Relaxed structures from a DFT study of these cases:
- MoO2Cl2 adsorbed on a full inhibitor layer of methanethiol (bound by MeSH + OH* → CH3S* + H2O; 4.5 per nm²) on amorphous Al2O3 with 7.2 OH per nm²
- the reaction [CH3S]* + MoO2Cl2 → Cl* + [CH3S]MoO2Cl at a full inhibitor layer of methanethiol (bound by MeSH + OH* → CH3S* + H2O; 4.5 per nm²) on amorphous Al2O3 with 7.2 OH per nm²
- the reaction O-H* + MoO2Cl2 → O-MoO2Cl* + HCl at a full inhibitor layer of methanethiol (bound by MeSH + OH* → CH3S* + H2O; 4.5 per nm²) on amorphous Al2O3 with 7.2 OH per nm²
- MoO2Cl2 adsorbed on a full inhibitor layer of methanethiol (bound by MeSH + OH* → CH3S* + H2O; 4.5 per nm²), less one molecule per cell, on amorphous Al2O3 with 7.2 OH per nm²
- the reaction [CH3S]* + MoO2Cl2 → Cl* + [CH3S]MoO2Cl at a full inhibitor layer of methanethiol (bound by MeSH + OH* → CH3S* + H2O; 4.5 per nm²), less one molecule per cell, on amorphous Al2O3 with 7.2 OH per nm²
- the reaction O-H* + MoO2Cl2 → O-MoO2Cl* + HCl at a full inhibitor layer of methanethiol (bound by MeSH + OH* → CH3S* + H2O; 4.5 per nm²), less one molecule per cell, on amorphous Al2O3 with 7.2 OH per nm²

They can include metastable forms and reference structures, such as a clean host or a free molecule. Learned potentials proposed many of the starting structures, and made any amorphous part.

A slab (Al36C5Cl2H24MoO58S5), relaxed in r2SCAN+rVV10 with the first 52 atoms held:
131
Lattice="10.3634 0 0 -0.0736 10.699 0 0 0 27.5" pbc="T T F"
H 0.559 4.656 6
H 9.607 0.713 6.199
H 5.632 10.403 6.731
O 0.467 5.129 6.829
O 9.748 10.666 6.761
H 9.216 6.821 7.071
O 5.081 10.394 7.52
H 5.85 3.325 7.611
H 1.074 0.032 7.696
O 8.667 6.339 7.703
O 9.895 2.857 7.856
O 7.309 9.059 7.923
O 7.394 1.112 8.008
O 5.21 2.731 8.013
O 2.407 3.369 8.13
Al 9.449 4.684 8.081
Al 1.776 5.05 8.104
O 2.843 6.349 8.106
Al 8.641 10.293 8.097
O 1.708 0.529 8.281
Al 1.059 2.227 8.485
Al 5.694 1.061 8.626
O 7.882 4.029 8.639
O 9.609 8.793 8.656
Al 8.473 2.212 8.85
Al 5.698 9.097 8.78
Al 8.071 7.672 8.858
O 3.776 9.044 9.201
Al 3.864 3.176 9.336
O 0.419 4.942 9.326
O 9.387 0.712 9.424
Al 3.141 7.388 9.432
O 4.031 1.361 9.509
O 6.329 7.542 9.528
Al 2.936 10.63 9.5
O 5.972 10.427 9.972
Al 6.879 4.149 10.114
O 0.801 2.328 10.245
O 5.134 4.168 10.174
Al 10.305 8.272 10.16
O 1.593 7.613 10.329
O 9.011 7.104 10.36
O 7.605 2.534 10.503
O 2.728 4.054 10.619
Al 0.226 0.58 10.739
O 4.096 6.629 10.674
Al 0.954 4.024 10.781
O 1.936 10.629 10.955
O 7.274 5.504 11.122
Al 5.875 6.843 11.183
O 9.971 9.604 11.252
Al 4.009 4.947 11.604
Al 8.887 5.911 11.688
Al 5.897 10.121 11.657
O 10.039 4.522 11.925
Al 8.06 1.856 12.084
Al 1.997 7.258 12.062
O 9.761 1.298 12.231
O 6.391 8.464 12.21
O 6.868 0.638 12.559
O 2.477 5.653 12.565
O 5.232 5.983 12.63
O 4.436 10.541 12.622
O 4.549 3.569 12.732
O 0.337 7.461 12.714
Al 2.582 10.424 12.671
Al 10.095 9.121 12.9
O 2.809 8.549 12.989
O 7.721 3.181 13.179
O 2.34 1.415 13.345
O 8.6 5.95 13.446
O 0.922 10.187 13.547
Al 0.423 1.189 13.74
Al 3.533 2.606 13.821
Al 6.064 3.418 13.752
Al 9.497 4.355 13.81
Al 7.075 8.463 13.925
Al 5.583 0.389 14.011
O 8.828 8.585 13.96
O 0.238 2.918 14.327
Al 2.206 5.34 14.301
Al 5.153 6.151 14.343
Al 9.804 6.966 14.425
O 5.147 2.002 14.489
O 0.49 5.502 14.528
H 1.18 3.27 14.612
O 2.592 3.728 14.73
O 6.762 10.043 14.75
Al 2.906 8.257 14.755
O 6.004 4.714 14.938
O 3.47 6.562 14.865
O 6.379 7.226 14.918
O 9.491 0.86 14.979
O 8.61 4.095 15.414
Al 7.481 5.475 15.704
S 4.046 9.956 15.728
Al 8.106 10.677 15.761
Al 9.257 2.501 15.904
O 8.809 6.68 15.943
S 0.945 8.297 15.856
H 1.915 0.315 15.97
O 7.704 1.598 16.397
C 2.862 0.353 16.496
H 3.268 1.364 16.499
H 8.603 7.492 16.472
H 1.002 6.133 16.986
H 7.16 1.872 17.168
C 1.235 7.161 17.261
H 2.713 0.032 17.524
S 0.386 2.714 17.535
S 8.529 9.329 17.481
Cl 3.863 4.836 17.581
H 2.267 7.242 17.593
H 6.111 9.039 17.653
S 6.794 5.601 17.949
H 0.568 7.489 18.055
C 6.892 9.431 18.301
H 9.045 4.74 18.377
O 6.495 2.545 18.503
H 6.673 10.462 18.582
H 8.87 6.475 18.743
H 9.769 0.867 18.8
C 8.394 5.498 18.816
C 9.973 1.919 18.989
Mo 5.37 3.736 19.001
H 6.947 8.823 19.201
H 9.048 2.423 19.269
Cl 3.609 2.384 19.634
H 0.323 2.007 19.807
H 8.186 5.269 19.859
O 5.857 4.367 20.481

A slab (Al36C5Cl2H24MoO58S5), relaxed in r2SCAN+rVV10 with the first 52 atoms held:
131
Lattice="10.3634 0 0 -0.0736 10.699 0 0 0 27.5" pbc="T T F"
H 0.559 4.656 6
H 9.607 0.713 6.199
H 5.632 10.403 6.731
O 0.467 5.129 6.829
O 9.748 10.666 6.761
H 9.216 6.821 7.071
O 5.081 10.394 7.52
H 5.85 3.325 7.611
H 1.074 0.032 7.696
O 8.667 6.339 7.703
O 9.895 2.857 7.856
O 7.309 9.059 7.923
O 7.394 1.112 8.008
O 5.21 2.731 8.013
O 2.407 3.369 8.13
Al 9.449 4.684 8.081
Al 1.776 5.05 8.104
O 2.843 6.349 8.106
Al 8.641 10.293 8.097
O 1.708 0.529 8.281
Al 1.059 2.227 8.485
Al 5.694 1.061 8.626
O 7.882 4.029 8.639
O 9.609 8.793 8.656
Al 8.473 2.212 8.85
Al 5.698 9.097 8.78
Al 8.071 7.672 8.858
O 3.776 9.044 9.201
Al 3.864 3.176 9.336
O 0.419 4.942 9.326
O 9.387 0.712 9.424
Al 3.141 7.388 9.432
O 4.031 1.361 9.509
O 6.329 7.542 9.528
Al 2.936 10.63 9.5
O 5.972 10.427 9.972
Al 6.879 4.149 10.114
O 0.801 2.328 10.245
O 5.134 4.168 10.174
Al 10.305 8.272 10.16
O 1.593 7.613 10.329
O 9.011 7.104 10.36
O 7.605 2.534 10.503
O 2.728 4.054 10.619
Al 0.226 0.58 10.739
O 4.096 6.629 10.674
Al 0.954 4.024 10.781
O 1.936 10.629 10.955
O 7.274 5.504 11.122
Al 5.875 6.843 11.183
O 9.971 9.604 11.252
Al 4.009 4.947 11.604
Al 8.891 5.908 11.686
Al 5.888 10.135 11.65
O 10.034 4.502 11.919
Al 8.062 1.865 12.084
Al 1.979 7.25 12.066
O 9.756 1.286 12.248
O 6.407 8.49 12.17
O 6.85 0.668 12.538
O 2.46 5.645 12.563
O 5.238 5.975 12.632
O 4.437 10.543 12.634
O 4.542 3.584 12.747
O 0.311 7.437 12.705
Al 2.586 10.403 12.679
Al 10.076 9.097 12.9
O 2.808 8.525 13
O 7.731 3.194 13.19
O 2.351 1.394 13.362
O 8.582 5.908 13.433
O 0.918 10.158 13.538
Al 0.445 1.163 13.746
Al 6.066 3.474 13.748
Al 3.535 2.604 13.834
Al 9.472 4.307 13.794
Al 7.026 8.545 13.908
Al 5.598 0.431 14.006
O 8.796 8.559 13.961
O 0.244 2.886 14.321
Al 2.17 5.327 14.296
Al 5.152 6.218 14.342
Al 9.727 6.924 14.43
O 5.169 2.043 14.497
O 0.448 5.478 14.539
H 1.2 3.248 14.597
O 2.561 3.714 14.726
O 6.814 10.149 14.743
Al 2.925 8.226 14.767
O 6.071 4.802 14.939
O 3.435 6.512 14.889
O 6.055 7.546 14.88
O 9.587 0.804 15.067
O 8.663 3.982 15.455
S 4.024 9.969 15.718
Al 8.147 10.653 15.807
Al 7.529 5.221 15.906
O 8.642 6.618 15.918
S 0.923 8.234 15.864
H 1.869 0.267 15.98
Al 9.377 2.433 15.958
H 3.198 1.39 16.416
C 2.833 0.365 16.471
O 7.823 1.559 16.512
H 8.451 7.426 16.469
H 1.045 6.041 16.938
H 7.312 1.806 17.311
O 4.467 3.538 17.252
C 1.212 7.07 17.25
H 2.732 0.09 17.518
H 6.026 8.924 17.474
S 8.447 9.212 17.488
S 0.406 2.811 17.642
H 2.225 7.196 17.629
S 6.61 5.411 17.99
H 0.497 7.336 18.027
C 6.756 9.28 18.197
H 0.317 0.478 18.373
H 6.515 10.295 18.515
O 6.575 2.402 18.681
C 0.055 1.442 18.806
Mo 5.167 3.37 18.774
H 8.728 4.645 18.912
H 8.567 6.426 18.919
H 9.368 1.425 19.094
C 8.053 5.481 19.097
H 6.748 8.628 19.069
H 0.666 1.615 19.689
Cl 3.708 1.899 19.775
H 7.677 5.459 20.119
Cl 4.851 4.855 20.537

A slab (Al36C5Cl2H24MoO58S5), relaxed in r2SCAN+rVV10 with the first 52 atoms held:
131
Lattice="10.3634 0 0 -0.0736 10.699 0 0 0 27.5" pbc="T T F"
H 0.559 4.656 6
H 9.607 0.713 6.199
H 5.632 10.403 6.731
O 0.467 5.129 6.829
O 9.748 10.666 6.761
H 9.216 6.821 7.071
O 5.081 10.394 7.52
H 5.85 3.325 7.611
H 1.074 0.032 7.696
O 8.667 6.339 7.703
O 9.895 2.857 7.856
O 7.309 9.059 7.923
O 7.394 1.112 8.008
O 5.21 2.731 8.013
O 2.407 3.369 8.13
Al 9.449 4.684 8.081
Al 1.776 5.05 8.104
O 2.843 6.349 8.106
Al 8.641 10.293 8.097
O 1.708 0.529 8.281
Al 1.059 2.227 8.485
Al 5.694 1.061 8.626
O 7.882 4.029 8.639
O 9.609 8.793 8.656
Al 8.473 2.212 8.85
Al 5.698 9.097 8.78
Al 8.071 7.672 8.858
O 3.776 9.044 9.201
Al 3.864 3.176 9.336
O 0.419 4.942 9.326
O 9.387 0.712 9.424
Al 3.141 7.388 9.432
O 4.031 1.361 9.509
O 6.329 7.542 9.528
Al 2.936 10.63 9.5
O 5.972 10.427 9.972
Al 6.879 4.149 10.114
O 0.801 2.328 10.245
O 5.134 4.168 10.174
Al 10.305 8.272 10.16
O 1.593 7.613 10.329
O 9.011 7.104 10.36
O 7.605 2.534 10.503
O 2.728 4.054 10.619
Al 0.226 0.58 10.739
O 4.096 6.629 10.674
Al 0.954 4.024 10.781
O 1.936 10.629 10.955
O 7.274 5.504 11.122
Al 5.875 6.843 11.183
O 9.971 9.604 11.252
Al 4.009 4.947 11.604
Al 8.892 5.906 11.684
Al 5.886 10.139 11.652
O 10.033 4.5 11.918
Al 8.061 1.866 12.084
Al 1.98 7.251 12.065
O 9.755 1.289 12.243
O 6.404 8.493 12.173
O 6.848 0.672 12.543
O 2.458 5.644 12.559
O 5.239 5.972 12.634
O 4.435 10.55 12.636
O 4.548 3.58 12.744
O 0.311 7.438 12.704
Al 2.584 10.403 12.676
Al 10.075 9.097 12.9
O 2.808 8.529 12.995
O 7.734 3.197 13.192
O 2.349 1.395 13.357
O 8.58 5.908 13.429
O 0.917 10.159 13.536
Al 0.441 1.162 13.738
Al 3.535 2.603 13.825
Al 6.068 3.476 13.751
Al 9.463 4.306 13.793
Al 7.024 8.545 13.911
Al 5.594 0.432 14.012
O 8.793 8.56 13.959
O 0.243 2.885 14.321
Al 2.167 5.329 14.293
Al 5.152 6.216 14.347
Al 9.727 6.924 14.425
O 5.167 2.047 14.507
O 0.445 5.474 14.536
H 1.192 3.247 14.589
O 2.569 3.717 14.717
O 6.811 10.149 14.748
Al 2.927 8.227 14.761
O 3.434 6.514 14.879
O 6.058 7.542 14.882
O 9.564 0.808 15.038
O 6.072 4.799 14.951
O 8.659 3.976 15.459
S 4.028 9.96 15.723
Al 8.148 10.652 15.806
H 1.883 0.289 15.939
Al 7.529 5.218 15.918
O 8.638 6.619 15.91
S 0.927 8.229 15.855
Al 9.382 2.427 15.954
C 2.829 0.351 16.467
H 3.211 1.372 16.458
O 7.839 1.554 16.539
H 8.451 7.424 16.466
H 0.922 6.056 16.966
C 1.233 7.065 17.237
H 7.352 1.788 17.357
H 2.681 0.047 17.5
Cl 3.95 4.376 17.55
H 2.288 7.071 17.503
S 8.486 9.212 17.479
S 0.486 2.749 17.585
H 6.055 9.025 17.559
S 6.794 5.399 18.083
H 0.642 7.422 18.078
C 6.829 9.338 18.256
H 10.236 0.603 18.592
H 6.646 10.356 18.598
H 9.024 4.579 18.672
O 6.677 2.382 18.755
H 8.866 6.352 18.802
C 10.273 1.64 18.923
C 8.377 5.398 18.99
Mo 5.404 3.465 19.128
H 6.829 8.671 19.116
H 9.288 1.935 19.284
H 0.629 1.731 19.735
Cl 3.747 1.982 19.719
H 8.138 5.308 20.048
O 5.732 4.228 20.59

A slab (Al36C5H24O56S5), relaxed in r2SCAN+rVV10 with the first 52 atoms held:
126
Lattice="10.3634 0 0 -0.0736 10.699 0 0 0 27.5" pbc="T T F"
H 0.559 4.656 6
H 9.607 0.713 6.199
H 5.632 10.403 6.731
O 0.467 5.129 6.829
O 9.748 10.666 6.761
H 9.216 6.821 7.071
O 5.081 10.394 7.52
H 5.85 3.325 7.611
H 1.074 0.032 7.696
O 8.667 6.339 7.703
O 9.895 2.857 7.856
O 7.309 9.059 7.923
O 7.394 1.112 8.008
O 5.21 2.731 8.013
O 2.407 3.369 8.13
Al 9.449 4.684 8.081
Al 1.776 5.05 8.104
O 2.843 6.349 8.106
Al 8.641 10.293 8.097
O 1.708 0.529 8.281
Al 1.059 2.227 8.485
Al 5.694 1.061 8.626
O 7.882 4.029 8.639
O 9.609 8.793 8.656
Al 8.473 2.212 8.85
Al 5.698 9.097 8.78
Al 8.071 7.672 8.858
O 3.776 9.044 9.201
Al 3.864 3.176 9.336
O 0.419 4.942 9.326
O 9.387 0.712 9.424
Al 3.141 7.388 9.432
O 4.031 1.361 9.509
O 6.329 7.542 9.528
Al 2.936 10.63 9.5
O 5.972 10.427 9.972
Al 6.879 4.149 10.114
O 0.801 2.328 10.245
O 5.134 4.168 10.174
Al 10.305 8.272 10.16
O 1.593 7.613 10.329
O 9.011 7.104 10.36
O 7.605 2.534 10.503
O 2.728 4.054 10.619
Al 0.226 0.58 10.739
O 4.096 6.629 10.674
Al 0.954 4.024 10.781
O 1.936 10.629 10.955
O 7.274 5.504 11.122
Al 5.875 6.843 11.183
O 9.971 9.604 11.252
Al 4.009 4.947 11.604
Al 5.881 10.136 11.649
Al 8.893 5.908 11.68
O 10.033 4.496 11.918
Al 8.056 1.866 12.083
Al 1.974 7.248 12.068
O 9.752 1.291 12.248
O 6.403 8.496 12.168
O 6.846 0.667 12.539
O 2.458 5.641 12.564
O 5.243 5.969 12.638
O 4.432 10.552 12.637
O 4.54 3.583 12.747
O 0.307 7.436 12.7
Al 2.579 10.4 12.68
Al 10.067 9.09 12.901
O 2.805 8.525 13.001
O 7.719 3.2 13.177
O 2.348 1.392 13.366
O 8.581 5.912 13.417
O 0.907 10.157 13.539
Al 0.434 1.156 13.744
Al 6.066 3.499 13.75
Al 3.534 2.604 13.829
Al 9.466 4.314 13.783
Al 7.012 8.561 13.91
Al 5.595 0.445 13.999
O 8.781 8.556 13.959
O 0.26 2.877 14.338
Al 2.166 5.326 14.298
Al 5.16 6.222 14.353
Al 9.699 6.915 14.438
O 5.17 2.055 14.509
O 0.443 5.476 14.535
H 1.214 3.242 14.6
O 2.578 3.715 14.748
Al 2.937 8.215 14.766
O 6.806 10.171 14.756
O 3.433 6.5 14.893
O 5.986 7.607 14.867
O 6.072 4.809 14.965
O 9.555 0.815 15.061
O 8.676 3.971 15.416
S 4.014 9.965 15.724
S 0.916 8.223 15.85
Al 8.123 10.682 15.823
Al 9.407 2.452 15.939
O 8.587 6.594 15.915
H 1.85 0.247 15.961
Al 7.525 5.14 16.011
H 3.162 1.372 16.426
C 2.806 0.344 16.466
O 7.833 1.605 16.543
H 8.444 7.388 16.49
H 1.006 6.038 16.94
H 7.222 1.999 17.174
C 1.183 7.069 17.244
H 6.093 8.674 17.336
H 2.676 0.059 17.507
S 8.458 9.235 17.492
S 0.464 2.7 17.63
H 2.196 7.185 17.626
H 0.467 7.349 18.014
S 6.836 4.785 18.081
C 6.734 9.103 18.104
H 6.353 10.077 18.409
H 9.229 4.924 18.597
H 9.658 0.944 18.868
H 8.386 6.455 18.945
C 9.87 2 19.026
C 8.316 5.368 18.995
H 6.753 8.445 18.972
H 8.936 2.544 19.171
H 0.119 2.112 19.92
H 8.196 5.071 20.035

A slab (Al36C5H24O56S5), relaxed in r2SCAN+rVV10 with the first 52 atoms held:
126
Lattice="10.3634 0 0 -0.0736 10.699 0 0 0 27.5" pbc="T T F"
H 0.559 4.656 6
H 9.607 0.713 6.199
H 5.632 10.403 6.731
O 0.467 5.129 6.829
O 9.748 10.666 6.761
H 9.216 6.821 7.071
O 5.081 10.394 7.52
H 5.85 3.325 7.611
H 1.074 0.032 7.696
O 8.667 6.339 7.703
O 9.895 2.857 7.856
O 7.309 9.059 7.923
O 7.394 1.112 8.008
O 5.21 2.731 8.013
O 2.407 3.369 8.13
Al 9.449 4.684 8.081
Al 1.776 5.05 8.104
O 2.843 6.349 8.106
Al 8.641 10.293 8.097
O 1.708 0.529 8.281
Al 1.059 2.227 8.485
Al 5.694 1.061 8.626
O 7.882 4.029 8.639
O 9.609 8.793 8.656
Al 8.473 2.212 8.85
Al 5.698 9.097 8.78
Al 8.071 7.672 8.858
O 3.776 9.044 9.201
Al 3.864 3.176 9.336
O 0.419 4.942 9.326
O 9.387 0.712 9.424
Al 3.141 7.388 9.432
O 4.031 1.361 9.509
O 6.329 7.542 9.528
Al 2.936 10.63 9.5
O 5.972 10.427 9.972
Al 6.879 4.149 10.114
O 0.801 2.328 10.245
O 5.134 4.168 10.174
Al 10.305 8.272 10.16
O 1.593 7.613 10.329
O 9.011 7.104 10.36
O 7.605 2.534 10.503
O 2.728 4.054 10.619
Al 0.226 0.58 10.739
O 4.096 6.629 10.674
Al 0.954 4.024 10.781
O 1.936 10.629 10.955
O 7.274 5.504 11.122
Al 5.875 6.843 11.183
O 9.971 9.604 11.252
Al 4.009 4.947 11.604
Al 5.881 10.135 11.649
Al 8.894 5.909 11.681
O 10.034 4.496 11.919
Al 8.055 1.865 12.083
Al 1.973 7.248 12.068
O 9.752 1.29 12.249
O 6.404 8.495 12.168
O 6.845 0.665 12.54
O 2.458 5.641 12.564
O 5.243 5.97 12.638
O 4.431 10.55 12.636
O 4.538 3.584 12.747
O 0.306 7.435 12.699
Al 2.579 10.399 12.68
Al 10.067 9.089 12.901
O 2.804 8.524 13.001
O 7.717 3.198 13.177
O 2.347 1.392 13.365
O 8.581 5.911 13.418
O 0.907 10.156 13.541
Al 0.434 1.156 13.745
Al 3.533 2.603 13.828
Al 6.065 3.497 13.75
Al 9.469 4.315 13.784
Al 7.013 8.561 13.911
Al 5.593 0.443 14.001
O 8.782 8.555 13.96
O 0.262 2.877 14.337
Al 2.168 5.326 14.298
Al 5.161 6.222 14.352
Al 9.699 6.915 14.441
O 5.168 2.054 14.508
O 0.445 5.477 14.536
H 1.217 3.242 14.599
O 2.576 3.714 14.747
Al 2.933 8.215 14.766
O 6.806 10.17 14.758
O 3.433 6.501 14.893
O 5.99 7.604 14.869
O 6.071 4.807 14.965
O 9.555 0.815 15.063
O 8.677 3.972 15.415
S 4.011 9.969 15.72
Al 8.124 10.681 15.826
Al 9.408 2.453 15.939
O 8.588 6.594 15.917
S 0.916 8.22 15.854
H 1.842 0.232 15.983
Al 7.525 5.14 16.011
H 3.151 1.384 16.389
C 2.808 0.353 16.463
O 7.833 1.606 16.543
H 8.446 7.389 16.49
H 1.049 6.025 16.921
H 7.231 1.994 17.185
C 1.188 7.057 17.24
H 6.093 8.658 17.289
H 2.708 0.095 17.515
S 8.45 9.234 17.496
S 0.465 2.706 17.63
H 2.188 7.2 17.645
H 0.446 7.303 17.997
S 6.841 4.786 18.082
C 6.717 9.074 18.078
H 6.322 10.037 18.399
H 9.241 4.939 18.562
H 9.657 0.957 18.877
H 6.727 8.395 18.929
C 9.865 2.015 19.028
C 8.33 5.364 18.986
H 8.387 6.452 18.962
H 8.929 2.557 19.163
H 0.109 2.136 19.923
H 8.233 5.038 20.021

A slab (Al36C5Cl2H24MoO58S5), relaxed in r2SCAN+rVV10 with the first 52 atoms held:
131
Lattice="10.3634 0 0 -0.0736 10.699 0 0 0 27.5" pbc="T T F"
H 0.559 4.656 6
H 9.607 0.713 6.199
H 5.632 10.403 6.731
O 0.467 5.129 6.829
O 9.748 10.666 6.761
H 9.216 6.821 7.071
O 5.081 10.394 7.52
H 5.85 3.325 7.611
H 1.074 0.032 7.696
O 8.667 6.339 7.703
O 9.895 2.857 7.856
O 7.309 9.059 7.923
O 7.394 1.112 8.008
O 5.21 2.731 8.013
O 2.407 3.369 8.13
Al 9.449 4.684 8.081
Al 1.776 5.05 8.104
O 2.843 6.349 8.106
Al 8.641 10.293 8.097
O 1.708 0.529 8.281
Al 1.059 2.227 8.485
Al 5.694 1.061 8.626
O 7.882 4.029 8.639
O 9.609 8.793 8.656
Al 8.473 2.212 8.85
Al 5.698 9.097 8.78
Al 8.071 7.672 8.858
O 3.776 9.044 9.201
Al 3.864 3.176 9.336
O 0.419 4.942 9.326
O 9.387 0.712 9.424
Al 3.141 7.388 9.432
O 4.031 1.361 9.509
O 6.329 7.542 9.528
Al 2.936 10.63 9.5
O 5.972 10.427 9.972
Al 6.879 4.149 10.114
O 0.801 2.328 10.245
O 5.134 4.168 10.174
Al 10.305 8.272 10.16
O 1.593 7.613 10.329
O 9.011 7.104 10.36
O 7.605 2.534 10.503
O 2.728 4.054 10.619
Al 0.226 0.58 10.739
O 4.096 6.629 10.674
Al 0.954 4.024 10.781
O 1.936 10.629 10.955
O 7.274 5.504 11.122
Al 5.875 6.843 11.183
O 9.971 9.604 11.252
Al 4.009 4.947 11.604
Al 8.884 5.918 11.694
Al 5.889 10.108 11.656
O 10.037 4.521 11.915
Al 8.044 1.844 12.08
Al 1.991 7.257 12.054
O 6.396 8.445 12.205
O 9.736 1.273 12.267
O 6.848 0.638 12.542
O 2.489 5.663 12.553
O 5.235 5.983 12.628
O 4.422 10.503 12.62
O 4.555 3.566 12.705
O 0.327 7.442 12.685
Al 2.559 10.423 12.685
Al 10.088 9.104 12.895
O 2.763 8.553 13.005
O 7.733 3.185 13.16
O 2.337 1.381 13.361
O 8.601 5.924 13.461
O 0.846 10.2 13.615
Al 6.069 3.39 13.71
Al 0.329 1.183 13.822
Al 3.546 2.57 13.776
Al 9.516 4.317 13.77
Al 7.101 8.428 13.914
O 8.845 8.532 13.947
Al 5.572 0.342 14.019
O 0.301 2.922 14.299
Al 2.226 5.341 14.281
Al 5.192 6.117 14.34
O 5.145 1.975 14.421
Al 9.828 6.948 14.42
H 1.303 3.265 14.505
O 0.515 5.493 14.5
O 2.607 3.719 14.654
O 6.799 10.005 14.683
Al 2.946 8.219 14.756
O 6.065 4.683 14.903
O 3.513 6.521 14.874
O 6.429 7.179 14.927
O 9.344 1.066 15.226
O 8.709 4.097 15.394
Al 7.554 5.468 15.635
S 4.144 9.845 15.734
Al 8.005 0.061 15.858
H 2.031 0.228 15.936
S 0.992 8.257 15.855
O 8.85 6.684 15.958
Al 9.634 2.73 16.091
C 2.956 0.227 16.499
H 3.385 1.224 16.538
H 8.658 7.517 16.457
O 6.751 1.144 16.562
H 1.128 6.072 16.951
S 1.188 2.899 17.227
C 1.307 7.107 17.242
Cl 4.669 3.26 17.377
S 8.551 9.368 17.488
H 2.702 10.577 17.513
O 8.593 2.628 17.594
H 2.33 7.232 17.595
H 6.177 8.774 17.552
Mo 6.822 2.475 17.805
S 7.005 5.048 17.925
H 0.615 7.391 18.032
H 9.439 4.935 18.081
C 6.922 9.086 18.282
C 8.634 5.369 18.671
H 8.762 6.449 18.732
H 0.361 1.247 18.823
H 6.59 9.989 18.787
C 0.79 2.246 18.886
H 7.053 8.297 19.02
O 6.625 1.868 19.374
H 1.73 2.199 19.433
H 0.094 2.899 19.407
H 8.633 4.946 19.674
H 5.108 0.967 19.926
Cl 4.073 0.214 20.155

A slab (Al36C5ClH23MoO58S5), relaxed in r2SCAN+rVV10 with the first 52 atoms held:
129
Lattice="10.3634 0 0 -0.0736 10.699 0 0 0 27.5" pbc="T T F"
H 0.559 4.656 6
H 9.607 0.713 6.199
H 5.632 10.403 6.731
O 0.467 5.129 6.829
O 9.748 10.666 6.761
H 9.216 6.821 7.071
O 5.081 10.394 7.52
H 5.85 3.325 7.611
H 1.074 0.032 7.696
O 8.667 6.339 7.703
O 9.895 2.857 7.856
O 7.309 9.059 7.923
O 7.394 1.112 8.008
O 5.21 2.731 8.013
O 2.407 3.369 8.13
Al 9.449 4.684 8.081
Al 1.776 5.05 8.104
O 2.843 6.349 8.106
Al 8.641 10.293 8.097
O 1.708 0.529 8.281
Al 1.059 2.227 8.485
Al 5.694 1.061 8.626
O 7.882 4.029 8.639
O 9.609 8.793 8.656
Al 8.473 2.212 8.85
Al 5.698 9.097 8.78
Al 8.071 7.672 8.858
O 3.776 9.044 9.201
Al 3.864 3.176 9.336
O 0.419 4.942 9.326
O 9.387 0.712 9.424
Al 3.141 7.388 9.432
O 4.031 1.361 9.509
O 6.329 7.542 9.528
Al 2.936 10.63 9.5
O 5.972 10.427 9.972
Al 6.879 4.149 10.114
O 0.801 2.328 10.245
O 5.134 4.168 10.174
Al 10.305 8.272 10.16
O 1.593 7.613 10.329
O 9.011 7.104 10.36
O 7.605 2.534 10.503
O 2.728 4.054 10.619
Al 0.226 0.58 10.739
O 4.096 6.629 10.674
Al 0.954 4.024 10.781
O 1.936 10.629 10.955
O 7.274 5.504 11.122
Al 5.875 6.843 11.183
O 9.971 9.604 11.252
Al 4.009 4.947 11.604
Al 8.886 5.918 11.693
Al 5.888 10.108 11.656
O 10.036 4.52 11.914
Al 8.044 1.845 12.08
Al 1.99 7.257 12.053
O 6.395 8.446 12.204
O 9.735 1.272 12.267
O 6.846 0.641 12.541
O 2.488 5.664 12.551
O 5.235 5.983 12.629
O 4.423 10.501 12.626
O 4.556 3.566 12.707
O 0.325 7.441 12.683
Al 2.558 10.423 12.686
Al 10.087 9.102 12.895
O 2.762 8.553 13.005
O 7.735 3.187 13.161
O 2.339 1.377 13.369
O 8.599 5.924 13.457
O 0.844 10.199 13.616
Al 6.07 3.393 13.713
Al 0.324 1.181 13.825
Al 3.547 2.57 13.781
Al 9.506 4.314 13.767
Al 7.1 8.427 13.914
O 8.844 8.53 13.947
Al 5.578 0.346 14.02
O 0.295 2.921 14.293
Al 2.222 5.339 14.279
Al 5.191 6.117 14.341
O 5.148 1.976 14.425
Al 9.823 6.945 14.418
H 1.292 3.264 14.498
O 0.512 5.493 14.499
O 2.605 3.72 14.653
O 6.803 10.006 14.68
Al 2.944 8.214 14.754
O 6.065 4.685 14.906
O 3.51 6.517 14.873
O 6.421 7.186 14.929
O 9.339 1.065 15.226
O 8.707 4.096 15.395
Al 7.551 5.461 15.652
S 4.158 9.825 15.74
Al 8.003 0.059 15.866
H 2.1 0.312 15.928
S 0.989 8.258 15.853
O 8.845 6.683 15.957
Al 9.625 2.728 16.095
C 2.982 0.188 16.544
H 8.658 7.516 16.459
O 6.749 1.126 16.578
H 3.459 1.149 16.716
H 1.122 6.065 16.933
S 1.194 2.89 17.213
C 1.302 7.097 17.233
Cl 4.667 3.263 17.391
H 6.211 8.675 17.549
S 8.554 9.363 17.495
H 2.627 10.439 17.495
O 8.598 2.627 17.596
H 2.326 7.216 17.586
Mo 6.823 2.467 17.819
S 7.006 5.053 17.937
H 0.609 7.374 18.025
H 9.44 4.93 18.093
C 6.92 9.068 18.275
C 8.638 5.376 18.678
H 8.773 6.456 18.726
H 6.538 9.99 18.71
H 0.407 1.235 18.827
C 0.798 2.25 18.877
H 7.068 8.335 19.066
O 6.654 1.873 19.379
H 1.732 2.252 19.439
H 0.071 2.883 19.381
H 8.634 4.964 19.685
